Relaxed point defects in GaAl3Sb4 (P-43m)

Each is one defect in a periodic cell, named by the atoms that it adds and removes. Nearby atoms may have rearranged, and its site needn't be the most stable one. Unless it was free, the lattice is the bulk crystal's, which may come from another functional.

Ag in place of one Al atom (AgAl17Ga6Sb24, charge -2), relaxed in r2SCAN+rVV10:
48
Lattice="-6.1459 -6.1459 6.1459 -6.1459 6.1459 6.1459 -6.1459 0 -12.2918" pbc="T T T"
Sb -7.668 -1.516 -10.757
Al -9.217 -0.019 -9.159
Sb -7.677 1.51 -7.676
Sb -10.77 -1.558 -7.646
Al -9.212 3.007 -6.164
Al -9.228 -3.141 -6.127
Ga -6.222 -0.024 -6.141
Sb -10.764 -4.632 -4.611
Sb -7.711 -1.561 -4.578
Sb -10.77 1.522 -4.602
Sb -4.619 1.515 -4.64
Ag -12.296 -3.073 -3.072
Al -3.077 0.014 -3.073
Al -12.295 3.061 -3.072
Al -6.168 -3.071 -3.042
Al -9.233 0 -3.022
Sb -7.716 -4.619 -1.532
Sb -10.755 -1.527 -1.524
Sb -4.62 -1.521 -1.524
Sb -13.815 1.519 -1.542
Sb -7.658 1.561 -1.532
Sb -10.772 4.627 -1.534
Al -9.234 -3.025 0.001
Ga -18.36 -0.022 -0.004
Ga -12.249 -0.009 -0.013
Ga -6.143 0.018 0.016
Al -9.23 3.088 -0.008
Sb -13.815 -1.555 1.501
Sb -4.58 1.528 1.533
Sb -10.774 1.566 1.547
Sb -7.677 4.626 1.524
Sb -7.673 -1.521 1.557
Al -12.28 -3.069 3.041
Al -15.373 -0.019 3.015
Al -6.13 3.076 3.042
Al -6.164 -3.071 3.105
Al -9.221 0.035 3.073
Sb -7.677 -4.635 4.64
Sb -10.766 -1.523 4.59
Sb -7.666 1.567 4.599
Al -9.206 -3.026 6.145
Ga -12.3 0.015 6.127
Ga -6.186 -0.006 6.157
Al -9.212 3.089 6.156
Sb -7.681 -1.525 7.666
Sb -10.784 1.558 7.678
Al -9.206 0 9.165
Sb -10.729 -1.56 10.722

Ag in place of one Al atom (AgAl17Ga6Sb24, atomic moments summing to 1 μB), relaxed in r2SCAN+rVV10:
48
Lattice="-6.1459 -6.1459 6.1459 -6.1459 6.1459 6.1459 -6.1459 0 -12.2918" pbc="T T T"
Sb -7.674 -1.502 -10.747
Sb -10.769 -1.548 -7.665
Sb -7.769 1.56 -7.643
Al -9.172 -3.088 -6.18
Ga -6.158 0.033 -6.181
Ga -12.273 -6.107 -6.116
Ga -12.299 -0.037 -6.118
Al -9.266 3.068 -6.11
Sb -10.675 -4.581 -4.639
Sb -7.665 -1.529 -4.634
Sb -10.79 1.522 -4.594
Sb -4.608 1.524 -4.622
Ag -12.296 -3.13 -3.076
Al -9.2 0.004 -3.097
Al -3.072 -0.007 -3.072
Al -12.292 3.088 -3.074
Sb -13.794 1.524 -1.558
Sb -10.708 -1.526 -1.53
Sb -4.614 -1.542 -1.535
Sb -7.68 1.539 -1.538
Sb -10.758 4.642 -1.55
Al -9.202 -3.098 -0.002
Ga -12.292 -0.031 -0.026
Ga -6.155 -0.007 -0.01
Al -9.228 3.086 -0.015
Sb -13.813 -1.548 1.525
Sb -7.688 -1.526 1.532
Sb -10.759 1.529 1.516
Sb -4.635 1.515 1.534
Sb -7.675 4.605 1.536
Al -15.343 0.004 3.047
Al -12.278 -3.082 3.064
Al -6.164 -3.073 3.082
Al -9.224 0.008 3.074
Al -3.092 0.002 3.093
Al -12.294 3.072 3.064
Al -6.146 3.068 3.083
Sb -7.683 -4.617 4.624
Sb -10.756 -1.534 4.613
Sb -13.807 1.519 4.61
Sb -7.68 1.525 4.632
Sb -4.629 4.618 4.63
Ga -12.289 -0.007 6.148
Al -9.237 -3.096 6.152
Al -9.211 3.085 6.163
Sb -7.745 -1.523 7.691
Sb -10.771 1.546 7.682
Al -9.249 0.015 9.237

Ag in place of one Al atom (AgAl17Ga6Sb24, charge +2, atomic moments summing to 1 μB), relaxed in r2SCAN+rVV10:
48
Lattice="-6.1459 -6.1459 6.1459 -6.1459 6.1459 6.1459 -6.1459 0 -12.2918" pbc="T T T"
Sb -7.679 -1.503 -10.749
Sb -10.74 -1.512 -7.691
Sb -7.765 1.569 -7.577
Al -9.141 -3.034 -6.215
Ga -6.093 0.044 -6.153
Ga -12.281 -0.033 -6.149
Al -9.298 3.118 -6.073
Sb -10.683 -4.566 -4.69
Sb -7.647 -1.524 -4.636
Sb -10.802 1.494 -4.583
Sb -4.607 1.544 -4.583
Ag -12.301 -3.089 -3.069
Al -15.372 -0.032 -3.052
Al -9.216 -0.036 -3.104
Al -3.072 -0.024 -3.073
Al -12.295 3.097 -3.073
Al -6.18 3.06 -3.072
Sb -13.791 1.498 -1.564
Sb -10.693 -1.584 -1.46
Sb -4.605 -1.541 -1.525
Sb -7.705 1.507 -1.536
Sb -10.76 4.64 -1.546
Ga -12.304 -0.032 -0.009
Ga -6.154 -0.015 -0.016
Al -9.224 3.078 -0.022
Al -9.151 -3.125 0.06
Sb -13.845 -1.508 1.549
Sb -7.653 -1.52 1.55
Sb -10.739 1.517 1.511
Sb -4.657 1.544 1.522
Sb -7.685 4.601 1.528
Al -3.069 0.059 3.038
Al -6.116 -3.083 3.067
Al -9.224 -0.016 3.071
Al -15.364 0.056 3.106
Al -12.265 3.066 3.06
Al -6.177 3.067 3.091
Sb -7.687 -4.597 4.588
Sb -10.79 -1.529 4.592
Sb -13.78 1.541 4.626
Sb -7.702 1.513 4.633
Sb -4.648 4.625 4.636
Al -9.286 -3.118 6.088
Ga -6.194 -6.095 6.153
Ga -12.285 -0.02 6.157
Al -9.217 3.074 6.167
Sb -7.749 -1.575 7.609
Sb -10.742 1.51 7.677

Ag in place of one Al atom (AgAl17Ga6Sb24, charge +1, atomic moments summing to 1.5 μB), relaxed in r2SCAN+rVV10:
48
Lattice="-6.1459 -6.1459 6.1459 -6.1459 6.1459 6.1459 -6.1459 0 -12.2918" pbc="T T T"
Sb -7.726 1.485 -7.627
Al -9.217 -3.056 -6.158
Ga -6.121 -0.01 -6.134
Al -9.238 3.085 -6.133
Sb -10.737 -4.648 -4.656
Sb -7.684 -1.537 -4.61
Sb -10.776 1.53 -4.61
Sb -4.619 1.537 -4.605
Ag -12.305 -3.076 -3.066
Al -9.214 0.011 -3.092
Al -3.082 -0.007 -3.074
Al -12.302 3.078 -3.071
Al -6.153 3.071 -3.069
Sb -10.732 -1.499 -1.494
Sb -4.622 -1.532 -1.533
Sb -13.829 1.532 -1.533
Sb -7.686 1.534 -1.53
Sb -10.764 4.609 -1.531
Al -9.213 -3.093 0.012
Ga -12.317 0.006 0.007
Ga -6.157 -0.007 -0.009
Ga -0.039 -0.006 -0.012
Al -9.222 3.073 0
Sb -13.832 -1.529 1.536
Sb -7.686 -1.522 1.532
Sb -1.544 -1.538 1.529
Sb -10.759 1.534 1.532
Sb -4.636 1.532 1.527
Sb -7.685 4.616 1.532
Al -3.086 -0.001 3.046
Al -6.156 -3.079 3.063
Al -15.371 0.001 3.096
Al -9.226 0 3.072
Al -12.295 3.068 3.076
Al -6.161 3.072 3.069
Sb -7.69 -4.609 4.605
Sb -10.769 -1.524 4.609
Sb -4.626 -1.534 4.607
Sb -13.82 1.533 4.618
Sb -7.692 1.533 4.614
Sb -4.623 4.61 4.613
Al -9.241 -3.092 6.133
Ga -12.301 -0.01 6.145
Ga -6.134 0.005 6.134
Al -9.233 3.069 6.145
Sb -7.719 -1.5 7.637
Sb -10.77 1.528 7.669
Al -9.237 0.009 9.234

Ag in place of one Al atom (AgAl17Ga6Sb24, charge +3, atomic moments summing to 0.5 μB), relaxed in r2SCAN+rVV10:
48
Lattice="-6.1459 -6.1459 6.1459 -6.1459 6.1459 6.1459 -6.1459 0 -12.2918" pbc="T T T"
Sb -7.795 1.562 -7.591
Al -9.151 -3.034 -6.228
Ga -6.094 0.04 -6.166
Ga -12.273 -0.051 -6.149
Al -9.301 3.117 -6.073
Sb -10.671 -4.57 -4.692
Sb -7.66 -1.523 -4.652
Sb -10.814 1.503 -4.596
Sb -4.612 1.539 -4.591
Ag -12.301 -3.134 -3.068
Al -9.207 -0.015 -3.13
Al -3.078 -0.032 -3.078
Al -12.303 3.095 -3.079
Al -6.162 3.051 -3.063
Al -15.394 -0.019 -3.035
Sb -13.796 1.507 -1.564
Sb -10.764 4.64 -1.553
Sb -10.693 -1.545 -1.489
Sb -4.616 -1.548 -1.541
Sb -7.706 1.515 -1.537
Al -9.177 -3.15 0.025
Ga -12.327 -0.039 -0.016
Ga -6.16 -0.028 -0.028
Ga -0.06 0.043 0.008
Al -9.23 3.073 -0.022
Sb -7.678 -1.522 1.521
Sb -1.544 -1.504 1.538
Sb -10.744 1.511 1.507
Sb -4.676 1.531 1.522
Sb -7.685 4.597 1.533
Sb -13.834 -1.523 1.55
Al -6.147 -3.095 3.045
Al -3.092 0.036 3.033
Al -12.28 3.061 3.044
Al -15.358 0.036 3.101
Al -9.23 -0.028 3.066
Al -6.179 3.059 3.095
Sb -7.693 -4.602 4.587
Sb -10.777 -1.529 4.61
Sb -4.619 -1.532 4.587
Sb -13.779 1.531 4.617
Sb -7.707 1.502 4.632
Sb -4.651 4.623 4.644
Al -9.275 -3.145 6.114
Ga -12.291 -0.029 6.157
Al -9.221 3.066 6.157
Sb -7.757 -1.552 7.637
Sb -10.751 1.515 7.669

Ag in place of one Al atom (AgAl35Ga12Sb48, charge -1, atomic moments summing to 0.5 μB), relaxed in r2SCAN+rVV10:
96
Lattice="6.1459 12.2918 6.1459 6.1459 6.1459 -12.2918 -6.1459 12.2918 -6.1459" pbc="T T T"
Sb 1.518 19.919 -16.893
Al 0 15.38 -15.362
Al 3.055 24.563 -15.303
Sb 1.532 16.918 -13.822
Sb 4.59 19.974 -13.827
Al 3.082 9.258 -12.288
Ga 0.007 12.3 -12.297
Ga 6.075 12.29 -12.27
Al 3.068 15.373 -12.298
Ga -0.021 18.444 -12.295
Ga 6.132 18.442 -12.295
Al 3.066 21.55 -12.292
Ga 6.143 24.59 -12.286
Sb 4.599 10.749 -10.761
Sb 1.518 13.847 -10.759
Sb 4.62 16.895 -10.755
Sb 1.538 19.966 -10.766
Sb 7.679 19.958 -10.753
Sb 4.628 23.047 -10.75
Sb 7.673 13.789 -10.75
Sb -1.539 16.899 -10.744
Al 3.083 12.29 -9.273
Al 3.079 6.14 -9.203
Al 0.011 9.213 -9.219
Ag 6.15 9.229 -9.224
Al -3.064 12.285 -9.219
Al 6.149 15.337 -9.214
Al -0.012 15.364 -9.21
Al 3.07 18.428 -9.219
Al 9.23 18.431 -9.205
Al 0.002 21.501 -9.224
Al 6.148 21.509 -9.218
Al 3.081 24.581 -9.217
Al 9.21 24.585 -9.216
Sb 4.618 7.638 -7.686
Sb 7.671 10.748 -7.654
Sb 1.552 10.765 -7.698
Sb -1.544 13.826 -7.664
Sb 4.619 13.794 -7.68
Sb 1.537 16.891 -7.672
Sb 7.677 16.895 -7.679
Sb 4.614 19.965 -7.682
Sb 10.762 19.968 -7.662
Sb 1.53 23.049 -7.679
Sb 7.666 23.047 -7.688
Sb 4.611 26.126 -7.68
Al 3.11 9.216 -6.173
Ga 0.009 12.283 -6.156
Al 3.071 3.074 -6.141
Ga 0.005 6.153 -6.135
Ga -6.102 12.284 -6.149
Ga 6.217 12.3 -6.148
Al -3.11 15.346 -6.111
Al 3.085 15.336 -6.149
Al 9.229 15.368 -6.135
Ga -0.01 18.413 -6.138
Ga 6.159 18.44 -6.141
Al 3.076 21.505 -6.146
Sb 1.555 7.682 -4.615
Sb -1.51 10.746 -4.626
Sb 4.641 10.769 -4.631
Sb 1.537 13.811 -4.605
Sb 7.687 13.852 -4.582
Sb -1.555 16.901 -4.593
Sb 4.622 16.896 -4.623
Sb 10.766 16.917 -4.623
Sb 1.535 19.952 -4.624
Sb 7.696 19.974 -4.616
Sb 4.624 23.052 -4.622
Al -0.001 3.069 -3.06
Al 3.062 6.129 -3.059
Al 0.009 9.217 -3.081
Al -3.07 12.282 -3.104
Al 3.079 12.262 -3.072
Al -0.006 15.355 -3.069
Al 6.14 15.364 -3.053
Al 3.076 18.418 -3.076
Al 0.011 21.495 -3.082
Sb -1.54 7.696 -1.553
Sb 1.539 23.031 -1.557
Sb 1.503 4.62 -1.499
Sb 4.613 7.668 -1.532
Sb 1.528 10.749 -1.518
Sb 4.598 13.818 -1.53
Sb 1.527 16.904 -1.528
Sb 7.663 16.906 -1.521
Sb -1.526 19.984 -1.535
Sb 4.614 19.962 -1.542
Al 3.065 9.191 0.015
Ga 6.142 12.285 0.001
Al 3.068 15.361 0.011
Al 3.079 21.507 -0.004
Sb 4.611 10.749 1.534
Sb 7.675 13.819 1.536
Sb 4.613 16.909 1.537
Sb 1.531 19.982 1.533
